Relaxed crystal structures

Li2NpO3 (Cmmm), relaxed in r2SCAN:
{"group": "Cmmm", "cell": {"a": 4.478, "b": 9.545, "c": 3.514}, "sites": [["Li", "4i", 0, 0.1568, 0], ["Np", "2c", 0.5, 0, 0.5], ["O", "2d", 0, 0, 0.5], ["O", "4i", 0, 0.355, 0]]}

Ca2HgO3 (R-3m), relaxed in r2SCAN:
{"group": "R-3m", "cell": {"a": 3.491, "c": 27.058}, "sites": [["Hg", "3a", 0, 0, 0], ["Ca", "6c", 0, 0, 0.2173], ["O", "6c", 0, 0, 0.0726], ["O", "3b", 0, 0, 0.5]]}

Ca2HgO3 (Amm2), relaxed in r2SCAN:
{"group": "Amm2", "cell": {"a": 26.465, "b": 3.467, "c": 5.974}, "sites": [["Hg", "2a", 0, 0, 0], ["Hg", "4c", 0.4381, 0, 0.1606], ["Ca", "4c", 0.1191, 0, 0.334], ["Ca", "4c", 0.2229, 0, 0.0003], ["Ca", "4c", 0.3265, 0, 0.6647], ["O", "4c", 0.0742, 0, -0.0001], ["O", "4c", 0.1712, 0, 0.6672], ["O", "4c", 0.2746, 0, 0.3339], ["O", "4c", 0.3726, 0, -0.005], ["O", "2b", 0.5, 0, 0.3553]]}

Sr2HgO3 (Amm2), relaxed in r2SCAN:
{"group": "Amm2", "cell": {"a": 27.519, "b": 3.721, "c": 6.377}, "sites": [["Hg", "2a", 0, 0, 0], ["Hg", "4c", 0.4411, 0, 0.1552], ["Sr", "4c", 0.1172, 0, 0.335], ["Sr", "4c", 0.2247, 0, 0.0011], ["Sr", "4c", 0.3321, 0, 0.6657], ["O", "4c", 0.0713, 0, 0], ["O", "4c", 0.1711, 0, 0.6679], ["O", "4c", 0.2783, 0, 0.3348], ["O", "4c", 0.3792, 0, 0.9949], ["O", "2b", 0.5, 0, 0.3398]]}
